Relaxed surfaces of SrCu2SiSe4 (I222)

Miller indices refer to the conventional cell with roughly a = 6.5 Å, b = 7.1 Å, c = 8.2 Å. A slab's termination, or an adsorbate's site, needn't be the most stable one. Unless it was free, the lattice is the bulk crystal's, which may come from another functional.

A (010) slab (6 Cu, 12 Se, 3 Si and 3 Sr atoms), relaxed in r2SCAN with the first 8 atoms held:
24
Lattice="6.5024 0 0 0 8.0193 0 0 0 25.2601" pbc="T T F"
Se 4.581 1.32 11.316
Se 1.922 6.699 11.316
Si 3.251 0 12.63
Cu 0 1.311 12.63
Sr 3.251 4.01 12.63
Cu 0 6.708 12.63
Se 1.922 1.32 13.944
Se 4.581 6.699 13.944
Se 5.248 2.545 7.62
Se 1.254 5.475 7.62
Si 0 4.01 8.827
Sr 0 0 9.142
Cu 3.49 2.741 9.14
Cu 3.012 5.278 9.14
Se 1.411 2.741 10.187
Se 5.092 5.279 10.187
Se 5.092 2.741 15.073
Se 1.411 5.279 15.073
Sr 0 0 16.118
Cu 3.012 2.741 16.12
Cu 3.49 5.278 16.12
Si 0 4.01 16.433
Se 1.254 2.545 17.64
Se 5.248 5.475 17.64

A (001) slab (6 Cu, 12 Se, 3 Si and 3 Sr atoms), relaxed in r2SCAN with the first 8 atoms held:
24
Lattice="6.5024 0 0 0 7.2318 0 0 0 26.0592" pbc="T T F"
Se 4.581 2.302 11.71
Cu 0 3.616 11.719
Se 1.922 4.93 11.71
Sr 0 0 13.03
Si 3.251 3.616 13.03
Se 1.922 2.302 14.35
Cu 0 3.616 14.341
Se 4.581 4.93 14.35
Se 5.112 1.329 7.622
Se 1.39 5.903 7.622
Cu 3.251 0 7.85
Si 0 0 8.869
Sr 3.251 3.616 9.148
Se 1.311 1.306 10.269
Se 5.192 5.926 10.269
Cu 3.251 0 10.393
Cu 3.251 0 15.667
Se 5.192 1.306 15.79
Se 1.311 5.926 15.79
Sr 3.251 3.616 16.911
Si 0 0 17.19
Cu 3.251 0 18.209
Se 1.39 1.329 18.437
Se 5.112 5.903 18.437

A (011) slab (12 Cu, 24 Se, 6 Si and 6 Sr atoms), relaxed in r2SCAN with the first 22 atoms held:
48
Lattice="6.5024 0 0 0 10.7985 0 0 0 31.5116" pbc="T T F"
Se 5.173 3.078 12.245
Se 1.922 8.477 12.245
Sr 3.251 0.556 13.071
Sr 0 5.955 13.071
Se 1.922 3.434 13.896
Se 5.173 8.833 13.896
Cu 0 2.56 14.878
Cu 3.251 7.96 14.878
Se 4.581 5.394 15.664
Se 1.329 10.793 15.664
Se 4.581 1.673 15.848
Si 3.251 3.534 15.756
Se 1.329 7.073 15.848
Si 0 8.933 15.756
Cu 0 4.507 16.634
Cu 3.251 9.907 16.634
Se 1.922 3.634 17.616
Se 5.173 9.033 17.616
Sr 0 1.112 18.441
Sr 3.251 6.511 18.441
Se 5.173 3.99 19.266
Se 1.922 9.389 19.266
Se 1.983 8.326 8.417
Se 5.435 2.875 8.501
Sr 0.162 10.78 8.478
Cu 0.444 7.093 9.751
Cu 3.677 2.188 9.866
Si 3.201 8.408 10.331
Si 0.126 3.123 10.434
Se 1.466 4.972 10.392
Se 4.734 6.681 10.436
Se 4.576 10.247 10.454
Se 1.617 1.383 10.599
Cu 3.733 4.541 10.986
Cu 6.183 8.83 11.565
Cu 2.932 3.636 19.946
Cu 0.482 7.925 20.526
Se 4.868 0.286 20.913
Se 1.325 2.22 21.057
Se 1.483 5.785 21.075
Se 4.717 7.495 21.12
Si 3.377 9.344 21.078
Si 6.452 4.058 21.181
Cu 0.426 10.279 21.646
Cu 3.696 5.374 21.761
Sr 3.413 1.686 23.034
Se 2.184 9.592 23.01
Se 5.234 4.141 23.095
